Relaxed surfaces of NaOTi3N5Sr2 (P4/nmm)

Miller indices refer to the conventional cell with roughly a = 3.8 Å, c = 22.8 Å. A slab's termination, or an adsorbate's site, needn't be the most stable one. Unless it was free, the lattice is the bulk crystal's, which may come from another functional.

A (001) slab (10 N, 2 Na, 2 O, 4 Sr and 6 Ti atoms), relaxed in r2SCAN:
24
Lattice="3.8475 0 0 0 3.8475 0 0 0 36.213" pbc="T T F"
Na 0.962 0.962 7.782
O 2.886 2.886 7.925
Ti 2.886 2.886 9.679
N 2.886 0.962 10.37
N 0.962 2.886 10.37
Ti 0.962 0.962 11.028
N 0.962 0.962 12.858
Sr 2.886 2.886 12.985
Sr 0.962 0.962 15.477
N 2.886 2.886 15.601
Ti 2.886 2.886 17.429
N 2.886 0.962 18.107
N 0.962 2.886 18.107
Ti 0.962 0.962 18.784
N 0.962 0.962 20.612
Sr 2.886 2.886 20.736
Sr 0.962 0.962 23.228
N 2.886 2.886 23.355
Ti 2.886 2.886 25.185
N 2.886 0.962 25.843
N 0.962 2.886 25.843
Ti 0.962 0.962 26.534
O 0.962 0.962 28.288
Na 2.886 2.886 28.431

A (100) slab (30 N, 6 Na, 6 O, 12 Sr and 18 Ti atoms), relaxed in r2SCAN:
72
Lattice="3.8475 0 0 0 22.849 0 0 0 25.0186" pbc="T T F"
N 2.886 11.448 7.58
Ti 0.962 12.224 7.709
N 2.886 19.241 7.654
N 2.886 3.836 7.774
Ti 0.962 4.532 7.812
Sr 0.962 8.769 7.766
Sr 0.962 16.454 7.779
N 0.962 13.993 7.926
Ti 0.962 19.944 7.921
N 0.962 6.306 7.987
Na 0.962 1.031 8.242
O 0.962 21.65 8.259
N 2.886 8.968 9.482
Ti 2.886 10.81 9.503
N 2.886 16.636 9.478
O 2.886 1.343 9.643
Ti 2.886 3.131 9.601
N 0.962 11.519 9.557
Sr 2.886 14.022 9.62
Ti 2.886 18.482 9.563
N 0.962 19.08 9.614
N 0.962 3.844 9.671
Sr 2.886 6.357 9.656
Na 2.886 21.881 9.734
Sr 0.962 8.847 11.533
N 2.886 11.398 11.515
Sr 0.962 16.491 11.532
N 2.886 19.133 11.488
Na 0.962 1.035 11.644
N 2.886 3.8 11.608
Ti 0.962 4.43 11.602
Ti 0.962 12.094 11.553
N 0.962 13.908 11.615
Ti 0.962 19.808 11.576
N 0.962 6.254 11.67
O 0.962 21.574 11.656
N 2.886 16.595 13.349
O 2.886 1.275 13.362
Ti 2.886 3.041 13.442
N 2.886 8.941 13.403
Ti 2.886 18.419 13.417
N 0.962 19.049 13.41
Na 2.886 21.814 13.375
N 0.962 3.716 13.53
Sr 2.886 6.358 13.487
Ti 2.886 10.755 13.465
N 0.962 11.451 13.503
Sr 2.886 14.002 13.486
Na 0.962 0.968 15.284
N 2.886 19.005 15.348
N 2.886 3.769 15.405
Sr 0.962 8.827 15.399
Sr 0.962 16.492 15.363
Ti 0.962 19.719 15.417
O 0.962 21.506 15.376
Ti 0.962 4.367 15.456
N 0.962 6.213 15.541
N 2.886 11.33 15.462
Ti 0.962 12.039 15.516
N 0.962 13.881 15.537
O 2.886 1.199 16.76
Na 2.886 21.818 16.776
N 2.886 16.543 17.031
Ti 2.886 2.905 17.098
N 2.886 8.856 17.093
Sr 2.886 6.395 17.24
Ti 2.886 18.317 17.207
N 0.962 19.013 17.245
Ti 2.886 10.626 17.309
Sr 2.886 14.08 17.253
N 0.962 3.608 17.364
N 0.962 11.401 17.438

A (103) slab (30 N, 6 Na, 6 O, 12 Sr and 18 Ti atoms), relaxed in r2SCAN:
72
Lattice="3.8475 0 0 0 25.5989 0 0 0 25.1707" pbc="T T F"
Sr 0.962 13.754 7.903
Sr 0.962 5.121 7.969
N 0.962 10.694 8.129
N 0.962 2.024 8.248
N 0.962 19.36 8.354
Ti 2.886 11.046 8.542
Ti 2.886 2.409 8.632
Na 0.962 22.191 8.589
Ti 2.886 19.702 8.807
N 0.962 7.327 9.069
N 0.962 15.942 9.052
N 2.886 12.821 9.194
N 2.886 4.198 9.254
O 0.962 24.354 9.294
Ti 0.962 9.047 9.559
Ti 0.962 17.653 9.605
O 2.886 21.328 9.606
Ti 0.962 0.439 9.734
N 2.886 9.755 9.943
N 2.886 1.14 10.028
N 2.886 18.245 10.014
Sr 2.886 15.158 10.526
Sr 2.886 6.568 10.592
Na 2.886 23.446 10.621
Sr 0.962 12.022 11.101
Sr 0.962 3.452 11.216
Na 0.962 20.715 11.369
N 0.962 8.852 11.662
N 0.962 17.466 11.702
N 0.962 0.365 11.757
Ti 2.886 9.474 11.995
Ti 2.886 18.08 12.021
Ti 2.886 0.903 12.07
N 0.962 5.794 12.423
N 0.962 14.354 12.354
O 0.962 22.849 12.385
N 2.886 11.131 12.748
N 2.886 2.571 12.817
O 2.886 19.674 12.786
Ti 0.962 16.022 13.101
Ti 0.962 24.444 13.15
Ti 0.962 7.451 13.176
N 2.886 16.56 13.413
N 2.886 8.073 13.508
N 2.886 25.058 13.469
Na 2.886 21.809 13.801
Sr 2.886 13.473 13.955
Sr 2.886 4.903 14.07
Na 0.962 19.078 14.55
Sr 0.962 1.767 14.645
Sr 0.962 10.357 14.578
N 0.962 15.785 15.142
N 0.962 7.17 15.228
N 0.962 24.279 15.157
Ti 2.886 16.486 15.437
Ti 2.886 7.878 15.611
O 0.962 21.196 15.565
Ti 2.886 24.871 15.565
N 0.962 12.727 15.916
O 2.886 18.169 15.876
N 0.962 4.104 15.977
N 2.886 0.983 16.119
N 2.886 9.598 16.101
Ti 0.962 22.822 16.363
Ti 0.962 14.516 16.539
Ti 0.962 5.879 16.629
Na 2.886 20.333 16.582
N 2.886 23.163 16.816
N 2.886 14.901 16.923
N 2.886 6.231 17.042
Sr 2.886 11.804 17.202
Sr 2.886 3.171 17.268

A (113) slab (50 N, 10 Na, 10 O, 20 Sr and 30 Ti atoms), relaxed in r2SCAN:
120
Lattice="5.4411 0 0 2.7206 24.263 0 0 0 27.8519" pbc="T T F"
Ti 5.441 2.599 7.931
Ti 2.721 10.794 7.869
Ti 5.441 19.064 8.144
N 5.441 4.392 8.318
N 2.721 12.578 8.283
Sr 2.721 4.465 8.518
Sr 5.441 12.638 8.483
O 5.441 20.742 8.72
N 1.379 9.954 8.793
N 4.062 9.954 8.793
N 1.322 1.773 8.881
N 4.119 1.773 8.881
N 4.09 18.099 8.871
N 6.792 18.099 8.871
Na 2.721 20.908 8.967
Sr 5.441 6.88 9.12
Sr 2.721 15.056 9.11
N 2.721 6.955 9.288
N 5.441 15.119 9.296
Na 5.441 22.837 9.512
O 2.721 23.087 9.499
Ti 2.721 8.709 9.811
Ti 5.441 0.536 9.928
Ti 5.441 16.863 9.855
Ti 2.721 1.832 10.31
Ti 5.441 10.01 10.266
Ti 2.721 18.203 10.349
N 2.721 3.559 10.941
N 5.441 11.723 10.912
Sr 2.721 11.808 10.949
Sr 5.441 3.653 10.988
O 2.721 19.828 11.07
Na 5.441 20.057 11.191
N 1.364 8.894 11.319
N 4.077 8.894 11.319
N 4.085 17.047 11.339
N 6.797 17.047 11.339
N 1.368 0.743 11.397
N 4.073 0.743 11.397
N 2.721 14.279 11.744
Sr 2.721 6.026 11.775
N 5.441 6.122 11.765
Sr 5.441 14.169 11.761
Na 2.721 22.017 11.85
O 5.441 22.236 11.92
Ti 5.441 7.832 12.389
Ti 2.721 15.99 12.379
Ti 5.441 23.915 12.468
Ti 2.721 9.083 12.849
Ti 5.441 0.922 12.889
Ti 5.441 17.26 12.855
N 2.721 10.808 13.446
N 5.441 2.656 13.48
Sr 2.721 2.768 13.534
Sr 5.441 10.914 13.507
O 5.441 18.927 13.455
Na 2.721 19.201 13.551
N 1.358 8.013 13.926
N 4.083 8.013 13.926
N 4.082 16.153 13.888
N 6.8 16.153 13.888
N 4.079 24.137 13.964
N 6.803 24.137 13.964
Sr 5.441 5.113 14.345
Sr 2.721 13.258 14.318
Na 5.441 21.089 14.301
N 2.721 5.219 14.405
N 5.441 13.37 14.372
O 2.721 21.363 14.397
Ti 2.721 6.944 15.003
Ti 5.441 15.104 14.963
Ti 2.721 23.029 14.997
Ti 2.721 16.374 15.384
Ti 2.721 0.036 15.473
Ti 5.441 8.194 15.463
O 2.721 18.053 15.932
Na 5.441 18.273 16.002
N 2.721 1.747 16.108
Sr 5.441 1.858 16.091
N 5.441 9.905 16.087
Sr 2.721 10 16.077
N 1.364 7.132 16.533
N 4.077 7.132 16.533
N 4.073 15.284 16.455
N 6.809 15.284 16.455
N 4.076 23.243 16.513
N 6.806 23.243 16.513
Na 2.721 20.232 16.661
O 5.441 20.462 16.782
Sr 2.721 4.219 16.903
N 5.441 4.303 16.94
Sr 5.441 12.373 16.864
N 2.721 12.468 16.911
Ti 2.721 14.194 17.542
Ti 5.441 22.087 17.503
Ti 5.441 6.017 17.586
Ti 5.441 15.49 17.923
Ti 2.721 7.318 18.041
Ti 2.721 23.427 17.997
Na 2.721 17.452 18.339
O 5.441 17.202 18.353
N 5.441 0.908 18.556
N 2.721 9.071 18.564
Sr 2.721 0.971 18.742
Sr 5.441 9.146 18.732
Na 5.441 19.381 18.885
N 4.119 14.254 18.971
N 6.764 14.254 18.971
N 4.071 22.19 18.981
N 6.811 22.19 18.981
N 1.379 6.073 19.059
N 4.062 6.073 19.059
O 2.721 19.548 19.132
Sr 2.721 11.561 19.334
Sr 5.441 3.388 19.369
N 5.441 11.635 19.534
N 2.721 3.449 19.569
Ti 2.721 21.226 19.707
Ti 5.441 13.427 19.921
Ti 2.721 5.233 19.983

A (112) slab (40 N, 8 Na, 8 O, 16 Sr and 24 Ti atoms), relaxed in r2SCAN:
96
Lattice="5.4411 0 0 0 23.4879 0 0 0 26.6218" pbc="T T F"
Ti 0.126 3.113 7.978
N 0.131 4.927 8.17
N 4.221 10.183 8.165
Sr 2.848 5.005 8.344
Sr 0.109 7.475 8.675
N 2.888 7.483 8.933
Ti 2.846 18.993 8.937
N 1.448 2.401 9.023
N 4.242 2.425 9.031
Ti 2.95 9.289 9.208
O 3.043 20.714 9.309
Ti 5.312 10.814 9.543
Na 5.405 20.886 9.574
N 4.124 17.972 9.735
N 1.435 18.285 9.819
Sr 2.667 12.745 9.86
Na 2.686 22.841 9.943
N 5.335 12.614 9.963
O 0.223 23.067 9.96
Ti 0.122 1.32 10.207
Ti 2.834 2.637 10.441
N 1.395 9.837 10.428
Sr 5.371 15.135 10.356
N 2.644 15.207 10.504
N 4.107 9.814 10.741
N 2.833 4.418 10.88
Sr 0.103 4.51 10.901
Ti 2.693 16.995 10.877
Ti 5.431 18.36 11.221
N 0.071 7.084 11.424
Sr 2.799 6.906 11.453
N 4.169 1.649 11.635
N 1.458 1.737 11.654
Ti 0.045 8.845 11.829
O 5.35 20.037 11.788
Na 2.849 20.283 11.867
Ti 2.698 10.19 12.104
N 1.304 17.284 12.321
N 4.019 17.318 12.337
Na 0.097 22.273 12.352
O 2.736 22.509 12.424
N 2.682 11.963 12.462
Sr 5.388 12.132 12.535
Ti 2.787 0.746 12.805
Ti 0.072 2.041 13.124
Sr 2.652 14.532 13.055
N 5.374 14.623 13.091
N 4.079 9.192 13.341
N 1.362 9.254 13.281
N 0.067 3.823 13.531
Ti 5.369 16.405 13.498
Sr 2.789 3.914 13.567
Ti 2.654 17.7 13.817
Sr 0.053 6.314 14.087
N 2.759 6.483 14.16
O 2.706 19.425 14.198
N 1.422 1.128 14.285
N 4.137 1.162 14.301
Na 5.344 19.661 14.27
Ti 2.743 8.256 14.518
Ti 5.396 9.601 14.793
Na 2.592 21.651 14.755
O 0.091 21.897 14.834
N 3.983 16.709 14.968
N 1.272 16.797 14.987
N 5.37 11.362 15.198
Sr 2.642 11.54 15.169
Ti 0.01 0.086 15.401
Ti 2.748 1.451 15.745
Sr 5.338 13.936 15.721
N 2.608 14.028 15.741
N 1.334 8.632 15.88
N 2.797 3.239 16.118
N 4.046 8.609 16.194
Ti 2.607 15.809 16.18
Sr 0.07 3.312 16.266
Ti 5.319 17.126 16.415
N 0.107 5.832 16.659
O 5.218 18.867 16.661
Na 2.755 19.093 16.679
N 4.006 0.161 16.803
Sr 2.774 5.701 16.761
N 1.317 0.474 16.887
Na 0.036 21.048 17.048
Ti 0.129 7.632 17.078
O 2.398 21.22 17.313
Ti 2.491 9.157 17.414
N 1.199 16.021 17.591
N 3.994 16.045 17.599
N 2.553 10.963 17.689
Ti 2.595 22.941 17.685
Sr 5.332 10.971 17.947
Sr 2.593 13.441 18.278
N 1.22 8.263 18.457
N 5.311 13.519 18.451
Ti 5.315 15.333 18.644

A (110) slab (40 N, 8 Na, 8 O, 16 Sr and 24 Ti atoms), relaxed in r2SCAN:
96
Lattice="5.4411 0 0 0 22.849 0 0 0 26.2823" pbc="T T F"
N 1.36 11.425 7.893
N 1.638 3.913 8.006
N 1.083 18.936 8.006
Sr 2.745 6.331 8.925
Sr 5.417 16.518 8.925
Sr 5.431 8.785 8.969
Sr 2.731 14.064 8.969
Ti 0.181 4.47 9.074
Ti 2.563 10.668 9.106
Ti 0.158 12.181 9.106
Ti 2.54 18.379 9.074
N 0.067 6.27 9.157
N 2.632 8.844 9.166
N 0.089 14.005 9.166
N 2.654 16.579 9.157
Ti 2.551 2.962 9.3
Ti 0.17 19.888 9.3
Na 0.101 0.981 9.405
Na 2.62 21.868 9.405
O 2.491 1.191 9.471
O 0.23 21.658 9.471
N 4.081 11.425 10.214
N 4.076 3.745 10.277
N 4.086 19.104 10.277
N 1.36 11.425 10.494
N 1.3 3.772 10.557
N 1.42 19.077 10.557
N 5.423 8.943 11.75
N 2.738 13.906 11.75
Ti 5.388 3.065 11.81
Ti 2.727 4.444 11.796
N 2.733 6.243 11.768
Sr 0.008 6.378 11.753
Sr 2.707 8.789 11.761
Ti 5.421 10.747 11.768
Ti 2.741 12.102 11.768
Sr 0.014 14.06 11.761
Sr 2.713 16.471 11.753
N 5.429 16.606 11.768
Ti 5.434 18.405 11.796
Ti 2.773 19.784 11.81
Na 2.713 0.986 11.868
O 5.383 1.309 11.895
O 2.779 21.54 11.895
Na 0.007 21.863 11.868
N 4.076 3.806 13.104
N 4.081 11.425 13.106
N 4.085 19.043 13.104
N 1.356 3.806 13.179
N 1.36 11.425 13.176
N 1.365 19.043 13.179
Na 5.434 0.986 14.415
O 2.663 1.309 14.387
O 0.058 21.54 14.387
Na 2.728 21.863 14.415
Ti 2.668 3.065 14.472
Ti 0.007 4.444 14.487
N 0.012 6.243 14.515
Sr 2.729 6.378 14.529
Sr 5.427 8.789 14.521
N 2.703 8.943 14.533
Ti 2.7 10.747 14.514
Ti 0.02 12.102 14.514
N 0.018 13.906 14.533
Sr 2.735 14.06 14.521
Sr 5.433 16.471 14.529
N 2.708 16.606 14.515
Ti 2.714 18.405 14.487
Ti 0.053 19.784 14.472
N 4.021 3.772 15.726
N 4.141 19.077 15.726
N 4.081 11.425 15.789
N 1.355 3.745 16.005
N 1.365 19.104 16.005
N 1.36 11.425 16.068
O 5.211 1.191 16.811
O 2.95 21.658 16.811
Na 2.821 0.981 16.877
Na 5.341 21.868 16.877
Ti 5.272 2.962 16.983
Ti 2.89 19.888 16.983
N 2.787 6.27 17.125
N 5.352 8.844 17.117
N 2.81 14.005 17.117
N 5.374 16.579 17.125
Ti 2.901 4.47 17.208
Ti 5.284 10.668 17.176
Ti 2.878 12.181 17.176
Ti 5.261 18.379 17.208
Sr 2.71 8.785 17.313
Sr 0.01 14.064 17.313
Sr 0.024 6.331 17.358
Sr 2.696 16.518 17.358
N 4.359 3.913 18.276
N 3.803 18.936 18.276
N 4.081 11.425 18.389
